Relaxed surfaces of ZrAlF7 (P21/c)

Miller indices refer to the conventional cell with roughly a = 8.2 Å, b = 5.2 Å, c = 11.1 Å, beta = 117.7°. A slab's termination, or an adsorbate's site, needn't be the most stable one. Unless it was free, the lattice is the bulk crystal's, which may come from another functional.

A (11-2) slab (8 Al, 56 F and 8 Zr atoms), relaxed in r2SCAN with the first 22 atoms held:
72
Lattice="9.806 0 0 -0.1209 11.3962 0 0 0 22.2996" pbc="T T F"
F 3.74 6.574 9.648
Zr 0.338 8.598 9.612
F 8.642 0.929 9.732
F 3.67 4.055 9.738
F 6.124 0.973 9.897
F 2.388 8.677 9.956
F 2.543 0.009 10.815
F 6.9 6.106 10.869
F 9.379 3.003 10.994
F 4.766 8.421 11.037
F 6.532 3.675 11.065
F 0.396 10.065 11.234
F 2.162 5.318 11.262
F 7.355 10.736 11.306
F 0.028 7.633 11.431
F 4.506 2.334 11.485
F 4.54 5.063 12.344
F 0.925 1.37 12.403
F 8.213 1.414 12.568
F 3.259 9.684 12.561
Zr 6.59 5.141 12.687
F 3.188 7.165 12.652
F 9.464 2.72 7.074
F 3.81 8.187 7.256
F 2.684 5.277 7.731
F 0.482 8.402 7.745
F 7.3 0.027 7.798
F 7.125 2.709 8.587
F 6.035 7.257 8.578
F 3.569 10.516 8.614
F 5.905 4.798 8.835
F 1.089 10.557 8.81
F 1.299 1.584 8.935
F 3.792 1.577 8.917
Zr 9.283 2.778 8.938
F 8.391 4.786 8.931
Zr 4.309 8.487 9.038
Al 2.486 0.301 9.095
F 1.056 4.064 9.249
Al 7.178 6.055 9.161
F 8.437 7.249 9.212
F 5.904 9.802 9.284
Al 2.37 5.362 9.374
F 1.113 6.617 9.423
F 8.456 9.742 9.372
Al 7.233 11.052 9.435
Zr 5.353 2.88 9.622
Zr 1.576 10.859 12.677
Al 9.501 2.687 12.865
F 8.278 3.997 12.927
F 5.815 7.122 12.876
Al 4.558 8.377 12.925
F 1.024 3.937 13.015
F 8.297 6.49 13.088
Al 9.556 7.684 13.138
F 5.872 9.675 13.051
Al 4.563 2.042 13.205
Zr 2.619 5.252 13.261
F 3.257 0.766 13.383
F 5.75 0.759 13.365
F 8.343 8.953 13.368
Zr 7.451 10.962 13.361
F 5.839 3.182 13.49
F 1.023 8.941 13.465
F 3.36 3.223 13.685
F 0.893 6.482 13.721
F 9.609 11.03 13.713
F 9.555 2.316 14.502
F 6.446 5.337 14.555
F 4.244 8.462 14.569
F 3.118 5.552 15.043
F 7.27 11.019 15.225

A (11-2) slab (8 Al, 56 F and 8 Zr atoms), relaxed in r2SCAN with the first 39 atoms held:
72
Lattice="9.806 0 0 -0.1209 11.3962 0 0 0 22.2996" pbc="T T F"
F 9.464 2.72 5.824
F 3.81 8.187 6.006
F 7.3 0.027 6.548
F 2.684 5.277 6.481
F 0.482 8.402 6.495
F 7.125 2.709 7.337
F 6.035 7.257 7.328
F 3.569 10.516 7.364
F 5.905 4.798 7.585
F 1.089 10.557 7.56
F 1.299 1.584 7.685
F 3.792 1.577 7.667
Zr 9.283 2.778 7.688
F 8.391 4.786 7.681
Al 2.486 0.301 7.845
Zr 4.309 8.487 7.788
Al 7.178 6.055 7.911
F 1.056 4.064 7.999
F 8.437 7.249 7.962
F 5.904 9.802 8.034
Al 2.37 5.362 8.124
F 8.456 9.742 8.122
F 1.113 6.617 8.173
Al 7.233 11.052 8.185
Zr 5.353 2.88 8.372
F 3.74 6.574 8.398
Zr 0.338 8.598 8.362
F 8.642 0.929 8.482
F 3.67 4.055 8.488
F 6.124 0.973 8.647
F 2.388 8.677 8.706
F 2.543 0.009 9.565
F 6.9 6.106 9.619
F 9.379 3.003 9.744
F 6.532 3.675 9.815
F 4.766 8.421 9.787
F 2.162 5.318 10.012
F 0.396 10.065 9.984
F 7.355 10.736 10.056
F 4.421 2.173 10.185
F 9.721 7.624 10.236
F 0.955 1.396 11.006
F 4.519 5.02 11.17
F 3.201 9.739 11.279
F 8.115 1.426 11.402
Zr 1.538 10.897 11.419
F 3.187 7.155 11.455
Al 9.479 2.68 11.58
F 0.958 3.976 11.741
F 8.229 3.991 11.736
Zr 6.553 5.183 11.66
F 5.767 7.125 11.722
Al 4.504 8.411 11.672
F 5.829 9.675 11.771
Al 4.503 2.022 11.92
Al 9.521 7.708 11.942
Zr 2.573 5.241 12.016
F 8.249 6.504 12.025
F 5.69 0.746 12.129
Zr 7.396 10.959 12.119
F 3.2 0.762 12.187
F 0.979 8.971 12.243
F 8.298 8.968 12.177
F 5.772 3.174 12.262
F 3.283 3.201 12.376
F 9.558 11.078 12.412
F 0.876 6.504 12.49
F 9.652 2.273 13.2
F 4.18 8.556 13.312
F 6.376 5.311 13.514
F 3.111 5.503 13.798
F 7.239 11.021 13.987

A (11-2) slab with CO added as an adsorbate (8 Al, 1 C, 56 F, 1 O and 8 Zr atoms), relaxed in r2SCAN with the first 39 atoms held:
74
Lattice="9.806 0 0 -0.1209 11.3962 0 0 0 22.2996" pbc="T T F"
F 9.464 2.72 5.824
F 3.81 8.187 6.006
F 7.3 0.027 6.548
F 2.684 5.277 6.481
F 0.482 8.402 6.495
F 7.125 2.709 7.337
F 6.035 7.257 7.328
F 3.569 10.516 7.364
F 5.905 4.798 7.585
F 1.089 10.557 7.56
F 1.299 1.584 7.685
F 3.792 1.577 7.667
Zr 9.283 2.778 7.688
F 8.391 4.786 7.681
Al 2.486 0.301 7.845
Zr 4.309 8.487 7.788
Al 7.178 6.055 7.911
F 1.056 4.064 7.999
F 8.437 7.249 7.962
F 5.904 9.802 8.034
Al 2.37 5.362 8.124
F 8.456 9.742 8.122
F 1.113 6.617 8.173
Al 7.233 11.052 8.185
Zr 5.353 2.88 8.372
F 3.74 6.574 8.398
Zr 0.338 8.598 8.362
F 8.642 0.929 8.482
F 3.67 4.055 8.488
F 6.124 0.973 8.647
F 2.388 8.677 8.706
F 2.543 0.009 9.565
F 6.9 6.106 9.619
F 9.379 3.003 9.744
F 6.532 3.675 9.815
F 4.766 8.421 9.787
F 2.162 5.318 10.012
F 0.396 10.065 9.984
F 7.355 10.736 10.056
F 4.437 2.204 10.178
F 9.663 7.595 10.201
F 0.938 1.377 11.03
F 4.516 5.014 11.164
F 3.191 9.722 11.246
F 8.105 1.425 11.405
F 3.181 7.149 11.471
Zr 1.544 10.886 11.455
Al 9.476 2.663 11.581
Zr 6.551 5.177 11.65
F 0.989 3.928 11.739
F 8.245 3.995 11.738
F 5.744 7.126 11.744
Al 4.488 8.414 11.663
F 5.805 9.68 11.768
Al 4.534 2.044 11.906
Al 9.487 7.678 11.904
Zr 2.571 5.228 12.014
F 8.216 6.487 12.033
F 3.244 0.812 12.082
Zr 7.389 10.947 12.111
F 5.707 0.76 12.158
F 5.812 3.181 12.247
F 0.945 8.899 12.191
F 8.263 8.939 12.156
F 3.334 3.221 12.432
F 0.84 6.454 12.441
F 9.514 11.044 12.399
F 9.64 2.262 13.209
F 4.126 8.617 13.303
F 6.355 5.304 13.507
F 3.046 5.537 13.81
C 2.1 10.545 13.927
F 7.23 10.968 13.987
O 2.287 10.399 15.019

A (11-2) slab with CO added as an adsorbate (8 Al, 1 C, 56 F, 1 O and 8 Zr atoms), relaxed in r2SCAN with the first 39 atoms held:
74
Lattice="9.806 0 0 -0.1209 11.3962 0 0 0 22.2996" pbc="T T F"
F 9.464 2.72 5.824
F 3.81 8.187 6.006
F 7.3 0.027 6.548
F 2.684 5.277 6.481
F 0.482 8.402 6.495
F 7.125 2.709 7.337
F 6.035 7.257 7.328
F 3.569 10.516 7.364
F 5.905 4.798 7.585
F 1.089 10.557 7.56
F 1.299 1.584 7.685
F 3.792 1.577 7.667
Zr 9.283 2.778 7.688
F 8.391 4.786 7.681
Al 2.486 0.301 7.845
Zr 4.309 8.487 7.788
Al 7.178 6.055 7.911
F 1.056 4.064 7.999
F 8.437 7.249 7.962
F 5.904 9.802 8.034
Al 2.37 5.362 8.124
F 8.456 9.742 8.122
F 1.113 6.617 8.173
Al 7.233 11.052 8.185
Zr 5.353 2.88 8.372
F 3.74 6.574 8.398
Zr 0.338 8.598 8.362
F 8.642 0.929 8.482
F 3.67 4.055 8.488
F 6.124 0.973 8.647
F 2.388 8.677 8.706
F 2.543 0.009 9.565
F 6.9 6.106 9.619
F 9.379 3.003 9.744
F 6.532 3.675 9.815
F 4.766 8.421 9.787
F 2.162 5.318 10.012
F 0.396 10.065 9.984
F 7.355 10.736 10.056
F 4.44 2.165 10.2
F -0.031 7.652 10.278
F 0.949 1.391 11.01
F 4.532 5.013 11.16
F 3.199 9.733 11.278
F 8.111 1.429 11.4
Zr 1.536 10.889 11.414
F 3.207 7.148 11.461
Al 9.486 2.674 11.579
Zr 6.568 5.184 11.64
F 0.993 3.934 11.736
F 8.246 3.992 11.735
F 5.772 7.128 11.73
Al 4.505 8.413 11.672
F 5.797 9.705 11.757
Al 4.518 2.022 11.936
Zr 2.59 5.228 12.004
F 8.242 6.496 11.955
Al 9.517 7.72 12.015
F 8.271 9.013 11.973
Zr 7.394 10.958 12.102
F 3.209 0.762 12.175
F 5.705 0.76 12.222
F 5.791 3.183 12.258
F 0.999 8.993 12.271
F 3.313 3.2 12.416
F 0.905 6.454 12.411
F 9.559 11.083 12.424
F 9.632 2.276 13.207
F 4.193 8.557 13.318
F 6.428 5.323 13.506
F 3.07 5.508 13.807
F 7.303 10.817 13.982
C 9.173 7.774 14.23
O 8.981 7.777 15.331
